Relaxed structures from a DFT study of interstitial O in amorphous In-Ga-Zn oxide (In:Ga:Zn = 4:2:3)

They can include metastable forms and reference structures, such as a clean host or a free molecule. Learned potentials proposed many of the starting structures, and made any amorphous part.

A periodic cell (Ga16In32O97Zn24), relaxed in r2SCAN:
169
Lattice="12.8314 0 0 0 12.8314 0 0 0 12.8314" pbc="T T T"
Zn 0.651 1.564 0.133
O 4.803 2.684 0.124
Zn 7.308 9.438 0.208
O 0.745 12.366 0.231
In 6.739 1.741 0.385
O 12.389 4.503 0.357
O 5.449 10.276 0.363
O 2.18 9.381 0.462
O 9.603 12.558 0.466
Zn 4.045 8.947 0.609
O 8.632 2.685 0.716
O 6.272 5.638 0.789
Zn 8.366 6.14 0.827
O 2.005 6.509 1.03
O 1.986 2.333 1.113
In 1.762 4.385 1.094
In 3.693 1.07 1.224
O 7.834 7.919 1.239
Zn 5.227 4.121 1.458
O 11.841 7.167 1.465
O 5.779 0.402 1.571
In 10.342 1.611 1.55
In 1.627 10.995 1.626
Zn 11.376 9.129 1.655
O 7.698 10.668 1.781
O 9.118 5.041 2.224
O 4.665 7.896 2.225
O 3.531 11.727 2.204
In 11.372 5.029 2.266
Zn 6.381 7.052 2.301
In 5.72 11.245 2.303
O 6.511 3.018 2.438
Zn 3.498 6.389 2.407
In 9.38 11.655 2.404
O 11.252 12.707 2.412
O 3.596 4.484 2.459
O 0.339 9.494 2.604
Ga 8.303 3.324 2.742
In 0.809 7.394 2.68
O 11.086 3.049 2.896
Zn 8.136 8.949 2.918
O 0.617 5.181 2.982
O 10.027 9.648 3.008
O 8.819 1.488 3.226
O 3.894 1.487 3.338
Zn 5.874 1.408 3.508
O 1.135 11.975 3.484
O 7.722 7.099 3.801
O 6.165 9.636 3.757
O 10.871 6.214 3.948
O 2.601 7.338 3.938
Ga 12.315 12.692 3.854
Zn 3.509 3.241 4.043
Ga 9.075 5.857 4.099
In 4.358 8.606 4.212
In 3.329 12.402 4.239
O 5.538 12.319 4.252
O 1.643 2.798 4.416
O 8.631 11.732 4.397
O 8.737 4.023 4.489
Ga 0.772 4.372 4.613
In 0.615 10.108 4.641
O 0.177 7.926 4.848
O 2.971 10.178 4.799
Ga 8.33 0.665 5.009
In 10.564 2.772 4.964
Zn 10.013 10.145 4.986
O 11.646 11.318 4.987
O 12.294 1.191 5.129
O 6.929 1.982 5.223
O 5.326 7.077 5.194
In 6.764 10.888 5.38
O 12.053 4.088 5.551
Ga 1.182 1.619 5.736
O 4.191 3.631 5.82
In 11.335 7.03 5.82
O 2.132 0.083 5.88
Zn 5.037 5.327 5.867
O 9.782 1.131 6.036
O 9.235 6.609 5.99
In 1.799 7.212 5.979
In 7.239 7.446 5.967
O 8.228 9.388 6.03
O 1.642 5.187 6.054
Zn 7.722 3.63 6.16
Zn 11.204 12.675 6.449
O 11.034 9.026 6.549
Zn 5.872 1.281 6.628
O 6.884 5.348 6.602
Ga 3.299 9.992 6.648
O 5.167 10.316 6.609
O 7.357 12.595 6.591
O 1.02 10.274 6.701
O 3.384 8.157 6.874
O 9.69 3.611 6.996
O 4.383 0.474 7.409
O 1.247 2.493 7.386
In 2.881 4.028 7.475
Zn 9.548 5.483 7.536
In 12.465 3.999 7.592
Ga 12.559 9.35 7.649
Zn 9.431 9.427 7.636
Zn 1.639 12.054 7.594
O 11.508 5.92 7.685
O 0.636 7.766 7.76
O 10.052 11.514 7.812
O 4.347 5.526 7.861
O 12.533 12.72 7.933
Ga 8.367 12.194 8.092
O 7.255 3.215 8.258
Ga 4.258 7.32 8.313
O 3.114 10.845 8.265
O 6.106 7.623 8.403
In 5.196 11.499 8.361
O 6.253 2.164 8.463
In 9.476 2.539 8.72
In 6.419 5.297 8.712
O 1.286 4.803 8.84
O 7.209 10.956 8.773
O 11.698 2.518 8.877
Ga 3.778 1.252 8.97
O 8.492 5.377 9.103
Ga 0.303 1.312 9.217
Ga 11.476 11.728 9.22
O 2.087 0.487 9.258
O 8.445 0.78 9.275
In 0.138 6.523 9.296
O 9.046 8.572 9.293
O 11.843 9.895 9.251
O 3.593 3.019 9.434
O 3.132 7.623 9.72
In 6.954 9.113 9.835
O 5.116 0.31 9.931
Zn 3.147 9.549 9.852
Ga 6.801 1.255 10.112
O 5.041 10.205 10.194
Zn 1.942 3.745 10.362
O 11.751 5.321 10.541
In 9.035 6.678 10.533
O 12.569 12.726 10.482
O 5.537 5.176 10.632
O 1.637 10.331 10.649
O 9.811 2.867 10.739
O 10.253 11.645 10.689
O 0.745 2.351 10.879
In 10.233 9.547 10.904
In 1.778 12.277 11.133
O 0.682 7.433 11.228
O 7.188 7.498 11.222
O 6.984 2.747 11.252
In 11.743 3.341 11.289
Zn 4.559 3.653 11.276
O 8.163 10.085 11.478
O 10.448 7.663 11.634
O 6.934 0.126 11.724
In 2.646 6.768 11.688
In 5.178 11.72 11.688
Zn 8.567 11.975 11.724
Ga 8.553 3.544 11.835
O 2.717 4.665 11.869
Ga 5.888 6.431 11.938
Zn 0.677 9.348 11.968
O 8.998 5.262 12.111
O 3.469 12.764 12.249
In 11.981 6.45 12.329
O 4.447 7.485 12.253
In 11.526 12.23 12.387
O 11.603 1.642 12.715
O 11.719 10.022 12.669

A periodic cell (Ga16In32O97Zn24), relaxed in HSE06:
169
Lattice="12.8314 0 0 0 12.8314 0 0 0 12.8314" pbc="T T T"
O 4.816 2.692 0.112
Zn 0.647 1.541 0.164
Zn 7.298 9.442 0.21
O 0.739 12.352 0.237
In 6.743 1.748 0.378
O 12.376 4.508 0.375
O 5.442 10.294 0.362
O 2.182 9.407 0.458
O 9.628 12.539 0.474
Zn 4.044 8.953 0.599
O 8.643 2.673 0.704
O 6.265 5.652 0.789
Zn 8.35 6.124 0.838
O 1.978 6.503 1.034
O 1.996 2.344 1.096
In 1.765 4.388 1.091
In 3.704 1.089 1.215
O 7.836 7.92 1.238
O 5.772 0.407 1.546
Zn 5.235 4.122 1.453
O 11.837 7.158 1.46
In 10.336 1.592 1.557
In 1.634 10.991 1.636
Zn 11.389 9.128 1.655
O 7.694 10.684 1.779
O 9.13 5.028 2.222
O 4.655 7.898 2.227
O 3.529 11.729 2.213
In 11.377 5.012 2.271
Zn 6.375 7.067 2.288
In 5.723 11.259 2.297
O 6.526 3.019 2.423
O 3.598 4.497 2.439
Zn 3.468 6.403 2.404
In 9.375 11.654 2.41
O 11.234 12.711 2.445
O 0.354 9.473 2.615
Ga 8.317 3.308 2.739
In 0.789 7.377 2.696
O 11.05 3.041 2.901
Zn 8.142 8.957 2.9
O 0.61 5.176 2.987
O 10.027 9.657 2.999
O 8.788 1.464 3.198
O 3.902 1.488 3.325
Zn 5.882 1.413 3.501
O 1.128 11.948 3.487
O 6.157 9.649 3.748
O 7.74 7.082 3.784
O 2.589 7.354 3.942
Ga 12.315 12.675 3.866
Zn 3.505 3.247 4.025
O 10.887 6.183 3.958
Ga 9.091 5.837 4.089
In 4.357 8.611 4.192
O 5.541 12.317 4.239
In 3.342 12.403 4.229
O 1.642 2.806 4.399
O 8.622 11.725 4.392
O 8.744 4.01 4.482
Ga 0.774 4.374 4.621
In 0.621 10.098 4.642
O 2.992 10.17 4.811
O 0.169 7.917 4.861
Ga 8.335 0.661 4.994
In 10.572 2.775 4.97
Zn 10.017 10.143 4.979
O 11.652 11.303 4.993
O 12.319 1.174 5.133
O 6.935 1.971 5.228
O 5.337 7.118 5.199
In 6.762 10.888 5.372
O 12.067 4.053 5.564
Ga 1.204 1.624 5.719
O 4.173 3.682 5.795
In 11.336 7.014 5.826
O 2.161 0.091 5.864
Zn 5.038 5.365 5.881
In 7.267 7.437 5.908
O 9.801 1.125 5.987
O 1.638 5.209 6.044
O 9.245 6.59 5.977
In 1.793 7.227 5.986
O 8.215 9.376 6.022
Zn 7.721 3.637 6.161
O 11.019 9.003 6.548
Zn 11.216 12.676 6.453
O 6.885 5.37 6.602
Ga 3.344 9.979 6.646
O 5.192 10.334 6.627
O 7.375 12.586 6.586
Zn 5.911 1.262 6.662
O 0.999 10.264 6.692
O 3.371 8.149 6.899
O 9.659 3.594 7.002
O 4.4 0.476 7.436
O 1.289 2.514 7.351
In 2.886 4.039 7.454
Zn 9.556 5.47 7.541
In 12.496 3.982 7.593
Ga 12.546 9.339 7.638
Zn 9.422 9.419 7.633
Zn 1.64 12.046 7.573
O 11.519 5.89 7.676
O 0.614 7.754 7.764
O 10.046 11.518 7.815
O 4.345 5.527 7.871
O 12.536 12.702 7.948
Ga 8.364 12.195 8.099
O 3.116 10.84 8.246
O 7.242 3.231 8.277
Ga 4.239 7.312 8.344
In 5.187 11.509 8.378
O 6.274 2.19 8.474
O 6.069 7.623 8.478
In 9.492 2.541 8.728
In 6.422 5.324 8.71
O 11.704 2.489 8.825
O 1.295 4.807 8.821
O 7.193 10.981 8.794
Ga 3.769 1.253 8.981
O 8.481 5.432 9.097
Ga 0.282 1.288 9.244
O 11.827 9.885 9.237
Ga 11.473 11.711 9.221
O 2.079 0.49 9.271
O 8.448 0.797 9.26
In 0.141 6.509 9.295
O 9.014 8.594 9.3
O 3.585 3.018 9.432
O 3.114 7.629 9.741
In 6.937 9.133 9.842
Zn 3.139 9.559 9.85
O 5.117 0.33 9.946
Ga 6.807 1.258 10.114
O 5.031 10.236 10.207
Zn 1.928 3.738 10.344
In 8.981 6.708 10.549
O 12.566 12.71 10.494
O 5.555 5.176 10.636
O 11.824 5.295 10.564
O 1.636 10.347 10.65
O 9.843 2.908 10.728
O 10.258 11.634 10.692
O 0.721 2.352 10.874
In 10.223 9.544 10.897
In 1.778 12.276 11.142
O 0.679 7.429 11.231
O 7.161 7.533 11.249
O 7.013 2.735 11.258
In 11.757 3.345 11.337
Zn 4.541 3.666 11.261
O 8.171 10.081 11.485
O 10.47 7.648 11.571
O 6.938 0.125 11.723
In 2.627 6.761 11.69
In 5.176 11.743 11.697
Zn 8.569 11.964 11.746
Ga 8.57 3.542 11.832
O 2.695 4.668 11.858
Ga 5.874 6.436 11.938
Zn 0.682 9.349 11.962
O 8.964 5.272 12.098
In 11.982 6.454 12.327
O 4.419 7.462 12.268
O 3.461 12.769 12.255
In 11.528 12.213 12.382
O 11.602 1.636 12.736
O 11.713 10.017 12.664

A periodic cell (Ga16In32O97Zn24, charge -1, net moment 1 μB), relaxed in r2SCAN:
169
Lattice="12.8314 0 0 0 12.8314 0 0 0 12.8314" pbc="T T T"
O 11.682 1.517 0.057
O 4.775 2.745 0.089
Zn 7.559 9.451 0.144
In 6.749 1.893 0.338
O 0.771 12.286 0.281
O 5.432 10.287 0.412
O 12.353 4.415 0.482
O 2.258 9.334 0.486
O 9.633 12.513 0.456
Zn 4.123 8.933 0.63
Zn 0.587 1.335 0.748
O 8.695 2.8 0.72
O 6.347 5.606 0.742
Zn 8.396 6.261 0.801
O 1.878 6.511 1.037
In 1.705 4.388 1.102
In 3.754 1.053 1.175
O 2.02 2.333 1.162
O 11.689 7.107 1.349
O 7.652 7.943 1.296
Zn 10.87 8.944 1.334
Zn 5.178 4.176 1.433
O 5.839 0.473 1.533
In 10.252 1.56 1.594
In 1.656 10.908 1.665
O 7.682 10.684 1.77
O 9.083 5.136 2.213
O 3.52 11.783 2.189
In 11.289 5.046 2.304
Zn 6.316 6.939 2.328
O 4.641 7.837 2.274
In 5.724 11.29 2.273
O 6.501 3.097 2.395
O 3.551 4.52 2.441
Zn 3.355 6.432 2.405
In 9.393 11.575 2.403
O 11.216 12.702 2.473
O 0.336 9.485 2.61
Ga 8.296 3.398 2.7
In 0.674 7.423 2.67
O 11.038 3.043 2.905
O 0.525 5.227 3.008
Zn 7.963 8.98 2.994
O 9.931 9.562 3.023
O 8.734 1.534 3.196
O 3.903 1.52 3.311
Zn 5.881 1.446 3.471
O 1.12 11.985 3.481
O 7.606 7.09 3.842
O 6.133 9.662 3.771
Ga 12.298 12.66 3.901
Zn 3.48 3.257 4.027
O 10.801 6.267 3.999
O 2.532 7.39 3.956
Ga 9.004 5.931 4.128
In 4.347 8.588 4.227
O 5.55 12.345 4.197
In 3.346 12.432 4.227
O 1.6 2.825 4.388
O 8.752 4.071 4.449
O 8.6 11.75 4.383
Ga 0.718 4.394 4.616
In 0.601 10.077 4.609
O 2.975 10.195 4.771
O 0.082 7.905 4.875
Ga 8.287 0.69 4.976
In 10.552 2.773 4.962
Zn 9.982 10.094 4.984
O 11.617 11.287 5.01
O 12.308 1.188 5.147
O 6.888 2.025 5.183
O 5.305 7.096 5.3
In 6.747 10.95 5.38
O 11.998 4.115 5.584
Ga 1.198 1.639 5.728
O 4.164 3.656 5.811
O 2.158 0.109 5.871
O 9.788 1.116 5.949
Zn 5.033 5.331 5.897
In 11.257 7.016 5.916
Zn 7.663 3.632 6.016
O 1.629 5.202 6.009
In 1.738 7.234 5.993
O 8.192 9.435 6.048
O 9.118 6.616 6.059
In 7.152 7.503 6.184
Zn 11.196 12.685 6.456
O 10.925 9.034 6.586
Ga 3.304 10.005 6.617
O 5.145 10.396 6.583
O 7.337 12.717 6.578
O 6.843 5.207 6.739
O 0.997 10.246 6.661
Zn 5.976 1.584 6.833
O 3.325 8.173 6.904
O 9.41 3.527 7.027
O 4.437 0.66 7.402
O 1.272 2.515 7.375
In 2.867 4.08 7.478
In 12.519 4.052 7.607
Zn 9.324 5.401 7.555
Ga 12.506 9.369 7.588
Zn 1.617 12.055 7.565
O 0.441 7.709 7.707
Zn 9.341 9.548 7.685
O 11.307 5.832 7.769
O 10.034 11.595 7.84
O 4.374 5.542 7.89
O 12.551 12.697 7.927
Ga 8.344 12.302 8.072
O 6.152 7.837 8.225
O 3.092 10.911 8.189
Ga 4.345 7.35 8.283
In 5.17 11.642 8.302
O 6.506 2.672 8.483
O 7.191 11.019 8.645
O 11.694 2.456 8.686
O 1.293 4.986 8.7
In 9.6 2.559 8.8
In 6.284 4.761 8.785
Ga 3.768 1.335 8.993
O 2.116 0.479 9.238
Ga 0.331 1.318 9.162
O 8.362 5.185 9.219
O 11.873 9.935 9.207
Ga 11.455 11.75 9.238
O 8.443 0.884 9.259
In 12.688 6.606 9.346
O 3.535 3.103 9.427
O 8.952 8.724 9.386
O 3.304 7.721 9.742
In 6.84 9.23 9.786
Zn 3.131 9.643 9.801
O 5.208 0.478 9.886
Ga 6.809 1.544 10.046
O 4.968 10.34 10.084
Zn 1.663 3.966 10.309
In 8.935 6.758 10.413
O 12.52 12.741 10.494
O 5.397 5.193 10.643
O 0.795 2.313 10.734
O 12.353 4.984 10.673
O 10.967 7.327 10.663
O 1.661 10.431 10.655
O 10.209 11.517 10.709
O 9.957 2.907 10.825
In 10.486 9.398 10.879
O 0.74 7.446 11.229
O 7.147 7.559 11.196
In 1.82 12.383 11.168
O 7.105 2.999 11.258
Zn 4.313 3.706 11.285
O 7.4 10.524 11.437
In 11.886 3.142 11.525
In 2.666 6.784 11.624
O 7.018 0.396 11.678
In 5.422 11.724 11.656
Zn 8.568 12.063 11.668
Ga 8.693 3.709 11.852
O 2.599 4.68 11.861
Ga 5.89 6.422 11.917
Zn 0.834 9.324 11.959
O 9.212 5.452 12.103
O 3.598 12.756 12.197
In 12.036 6.327 12.273
O 4.43 7.382 12.373
In 11.545 12.135 12.37
O 11.889 9.958 12.561
O 9.498 8.994 12.709

A periodic cell (Ga16In32O97Zn24, charge -1, net moment 1 μB), relaxed in HSE06:
169
Lattice="12.8314 0 0 0 12.8314 0 0 0 12.8314" pbc="T T T"
O 9.761 9.111 0.049
O 11.666 1.528 0.052
O 4.793 2.744 0.086
Zn 7.36 9.525 0.207
In 6.749 1.877 0.334
O 0.759 12.296 0.283
O 5.339 10.342 0.438
O 12.377 4.42 0.481
O 9.637 12.506 0.462
Zn 4.072 8.932 0.638
O 2.192 9.316 0.596
Zn 0.585 1.355 0.708
O 8.69 2.78 0.704
O 6.334 5.636 0.724
Zn 8.395 6.231 0.797
O 1.906 6.49 1.037
O 2.025 2.344 1.132
In 1.728 4.39 1.087
In 3.751 1.065 1.171
O 7.738 7.964 1.241
Zn 5.204 4.177 1.423
O 11.747 7.068 1.369
O 5.825 0.489 1.545
In 10.247 1.553 1.59
Zn 11.114 8.98 1.57
In 1.606 10.927 1.685
O 7.643 10.718 1.795
O 9.104 5.122 2.211
O 3.46 11.825 2.197
In 11.31 5.046 2.31
Zn 6.356 6.997 2.279
O 4.652 7.841 2.271
In 5.684 11.313 2.284
O 6.52 3.106 2.391
O 3.568 4.519 2.422
Zn 3.382 6.424 2.403
In 9.371 11.57 2.399
O 11.181 12.7 2.492
O 0.188 9.438 2.585
Ga 8.309 3.397 2.698
In 0.73 7.396 2.66
O 11.039 3.045 2.884
O 0.532 5.226 3.017
Zn 7.984 8.977 2.967
O 9.918 9.599 3.084
O 8.748 1.552 3.194
O 3.895 1.523 3.308
Zn 5.87 1.461 3.468
O 1.056 11.902 3.501
O 7.625 7.099 3.834
O 6.122 9.673 3.767
O 2.531 7.392 3.948
Ga 12.258 12.635 3.916
Zn 3.468 3.263 4.01
O 10.804 6.253 4.013
Ga 9.006 5.93 4.123
In 4.356 8.587 4.217
O 5.521 12.342 4.197
In 3.345 12.432 4.225
O 1.59 2.833 4.372
O 8.766 4.073 4.449
O 8.564 11.772 4.369
Ga 0.714 4.397 4.623
In 0.536 10.047 4.608
O 2.969 10.175 4.752
In 10.559 2.764 4.926
O 0.086 7.904 4.892
Ga 8.286 0.699 4.974
Zn 9.935 10.117 5.019
O 11.586 11.28 5.038
O 12.317 1.172 5.137
O 6.884 2.017 5.185
O 5.316 7.121 5.309
In 6.735 10.957 5.369
O 12.002 4.072 5.583
Ga 1.201 1.647 5.707
O 2.156 0.114 5.843
O 4.129 3.698 5.791
O 9.798 1.127 5.919
Zn 5.047 5.345 5.902
In 11.245 7.019 5.914
Zn 7.676 3.625 6.013
O 1.601 5.223 6.016
In 1.733 7.243 6
O 9.113 6.618 6.06
O 8.188 9.451 6.062
In 7.163 7.513 6.17
Zn 11.196 12.7 6.472
O 10.928 9.011 6.613
Ga 3.303 10.003 6.591
O 0.978 10.233 6.641
O 5.134 10.419 6.567
O 7.345 12.718 6.575
O 6.844 5.197 6.735
Zn 5.992 1.555 6.851
O 3.322 8.174 6.89
O 9.399 3.508 7.053
O 1.294 2.532 7.338
O 4.435 0.642 7.413
In 2.863 4.094 7.46
Zn 9.336 5.385 7.544
Zn 1.61 12.056 7.541
In 12.531 4.031 7.594
Ga 12.513 9.35 7.595
O 11.328 5.819 7.745
O 0.461 7.704 7.743
Zn 9.343 9.544 7.704
O 4.379 5.541 7.892
O 10.028 11.602 7.854
O 12.548 12.687 7.941
Ga 8.332 12.293 8.075
O 6.163 7.865 8.207
O 3.076 10.902 8.163
Ga 4.368 7.354 8.253
In 5.16 11.627 8.297
O 6.478 2.669 8.491
O 7.179 11.009 8.619
O 11.707 2.435 8.662
O 1.281 4.955 8.709
In 9.626 2.53 8.8
In 6.293 4.755 8.774
Ga 3.763 1.323 8.993
O 8.434 0.889 9.242
Ga 0.311 1.289 9.197
O 8.35 5.218 9.196
O 11.889 9.934 9.21
Ga 11.448 11.734 9.241
O 2.104 0.48 9.256
In 12.688 6.575 9.344
O 3.524 3.091 9.42
O 8.975 8.735 9.421
O 3.321 7.713 9.708
In 6.852 9.245 9.792
Zn 3.14 9.636 9.771
O 5.206 0.473 9.882
Ga 6.804 1.534 10.044
O 4.966 10.352 10.068
Zn 1.707 3.901 10.286
In 8.936 6.747 10.403
O 12.519 12.719 10.499
O 5.414 5.199 10.633
O 0.757 2.311 10.749
O 12.315 5.005 10.682
O 10.959 7.33 10.696
O 1.723 10.417 10.715
O 10.208 11.494 10.715
O 9.969 2.92 10.807
In 10.522 9.389 10.878
O 0.766 7.428 11.227
O 7.157 7.555 11.165
In 1.828 12.368 11.18
O 7.107 2.978 11.252
Zn 4.343 3.707 11.279
O 7.37 10.511 11.433
In 11.879 3.174 11.542
In 2.7 6.752 11.549
In 5.406 11.725 11.644
O 7.005 0.386 11.684
Zn 8.55 12.023 11.692
Ga 8.689 3.688 11.84
O 2.611 4.677 11.833
Ga 5.891 6.445 11.899
Zn 0.86 9.301 11.978
O 9.178 5.434 12.079
O 3.594 12.781 12.19
In 12.07 6.34 12.283
O 4.422 7.414 12.332
In 11.533 12.147 12.36
O 11.91 10.002 12.531

A periodic cell (Ga16In32O97Zn24, charge -1, net moment 1 μB), relaxed in HSE06:
169
Lattice="12.8314 0 0 0 12.8314 0 0 0 12.8314" pbc="T T T"
O 9.765 9.088 0.047
O 11.657 1.525 0.068
O 4.791 2.753 0.085
Zn 7.356 9.508 0.199
In 6.743 1.872 0.299
O 0.758 12.299 0.286
O 5.332 10.338 0.427
O 12.379 4.421 0.491
O 9.623 12.506 0.459
Zn 4.06 8.934 0.648
O 2.18 9.312 0.605
Zn 0.583 1.359 0.713
O 8.672 2.772 0.688
O 6.324 5.637 0.728
Zn 8.387 6.208 0.811
O 2.028 2.343 1.145
In 1.735 4.388 1.106
O 1.919 6.482 1.054
In 3.756 1.06 1.172
O 7.74 7.949 1.242
Zn 5.206 4.173 1.433
O 11.757 7.063 1.375
O 5.833 0.482 1.521
In 10.226 1.549 1.598
Zn 11.116 8.972 1.572
In 1.596 10.926 1.689
O 7.642 10.697 1.79
O 9.103 5.101 2.222
O 3.455 11.829 2.185
In 11.318 5.037 2.321
Zn 6.354 6.999 2.289
O 4.65 7.84 2.274
In 5.687 11.301 2.269
O 6.513 3.104 2.402
Zn 3.389 6.417 2.423
In 9.368 11.563 2.39
O 3.588 4.511 2.473
O 11.185 12.695 2.482
O 0.185 9.434 2.595
Ga 8.297 3.386 2.72
In 0.737 7.395 2.662
O 11.052 3.033 2.885
O 0.545 5.216 3.026
Zn 7.995 8.967 2.962
O 9.924 9.591 3.079
O 8.733 1.552 3.205
O 3.922 1.51 3.315
Zn 5.907 1.433 3.447
O 1.052 11.9 3.5
O 7.632 7.088 3.839
O 6.128 9.648 3.77
O 2.53 7.404 3.949
Ga 12.254 12.635 3.913
Zn 3.517 3.236 4.04
O 10.809 6.245 4.013
Ga 9.012 5.915 4.13
In 4.359 8.575 4.23
O 5.533 12.323 4.168
In 3.354 12.418 4.219
O 8.593 11.769 4.35
O 1.644 2.833 4.393
O 8.783 4.061 4.467
Ga 0.765 4.398 4.632
In 0.537 10.046 4.613
O 2.975 10.18 4.747
In 10.585 2.763 4.925
O 0.093 7.891 4.901
Ga 8.258 0.684 5.026
Zn 9.928 10.135 5.011
O 11.59 11.284 5.044
O 12.324 1.181 5.129
O 6.862 2.027 5.207
O 5.309 7.066 5.289
In 6.749 10.941 5.356
O 12.046 4.08 5.585
Ga 1.21 1.64 5.71
O 2.15 0.099 5.832
O 9.8 1.139 5.927
O 4.263 3.535 5.897
Zn 5.069 5.298 5.929
In 11.243 7.023 5.91
O 1.753 5.213 5.968
In 1.745 7.242 6.006
Zn 7.724 3.596 6.051
O 9.123 6.611 6.06
In 7.163 7.494 6.149
O 8.194 9.428 6.057
O 7.372 12.637 6.523
Zn 11.192 12.7 6.476
O 10.935 9.011 6.617
Ga 3.308 10.023 6.588
O 0.985 10.227 6.645
O 5.136 10.433 6.558
Zn 5.585 1.986 6.695
O 6.868 5.187 6.741
O 3.34 8.189 6.87
O 9.446 3.524 7.072
O 1.303 2.543 7.33
O 4.387 0.7 7.403
In 2.861 4.086 7.502
Zn 1.602 12.059 7.541
In 12.513 4.012 7.608
Zn 9.342 5.401 7.56
Ga 12.519 9.345 7.599
O 11.338 5.82 7.746
O 0.477 7.701 7.747
Zn 9.342 9.543 7.7
O 4.371 5.545 7.873
O 10.029 11.605 7.86
O 12.546 12.682 7.947
Ga 8.324 12.303 8.041
Ga 4.371 7.364 8.236
O 6.17 7.851 8.195
O 3.089 10.934 8.153
In 5.184 11.691 8.25
O 6.385 2.732 8.463
O 7.179 11.031 8.631
O 11.714 2.416 8.674
O 1.263 4.957 8.699
In 9.639 2.519 8.805
In 6.303 4.799 8.795
Ga 3.729 1.329 9.009
O 8.396 0.919 9.194
Ga 0.297 1.269 9.235
O 8.356 5.237 9.208
O 11.893 9.926 9.215
Ga 11.44 11.725 9.242
O 2.083 0.478 9.277
In 12.679 6.578 9.345
O 3.486 3.097 9.443
O 8.976 8.739 9.424
O 3.326 7.725 9.691
In 6.847 9.26 9.778
Zn 3.159 9.657 9.754
O 5.188 0.484 9.859
Ga 6.769 1.564 9.981
O 4.974 10.373 10.039
Zn 1.659 3.92 10.309
In 8.934 6.763 10.423
O 12.512 12.705 10.509
O 5.389 5.224 10.639
O 12.338 4.997 10.691
O 10.966 7.324 10.701
O 1.734 10.408 10.713
O 10.204 11.494 10.719
O 0.742 2.309 10.776
O 9.969 2.92 10.809
In 10.523 9.39 10.882
O 7.097 2.989 11.213
O 0.774 7.425 11.226
O 7.147 7.568 11.166
In 1.83 12.354 11.194
Zn 4.328 3.716 11.279
O 7.369 10.508 11.435
In 2.712 6.754 11.527
O 6.997 0.394 11.641
In 11.866 3.176 11.569
In 5.411 11.724 11.627
Zn 8.538 12.03 11.678
Ga 8.676 3.687 11.828
O 2.602 4.684 11.839
Ga 5.887 6.458 11.91
Zn 0.862 9.299 11.975
O 9.167 5.43 12.082
O 3.601 12.787 12.182
In 12.086 6.34 12.29
O 4.416 7.429 12.331
In 11.525 12.146 12.371
O 11.912 10.001 12.533
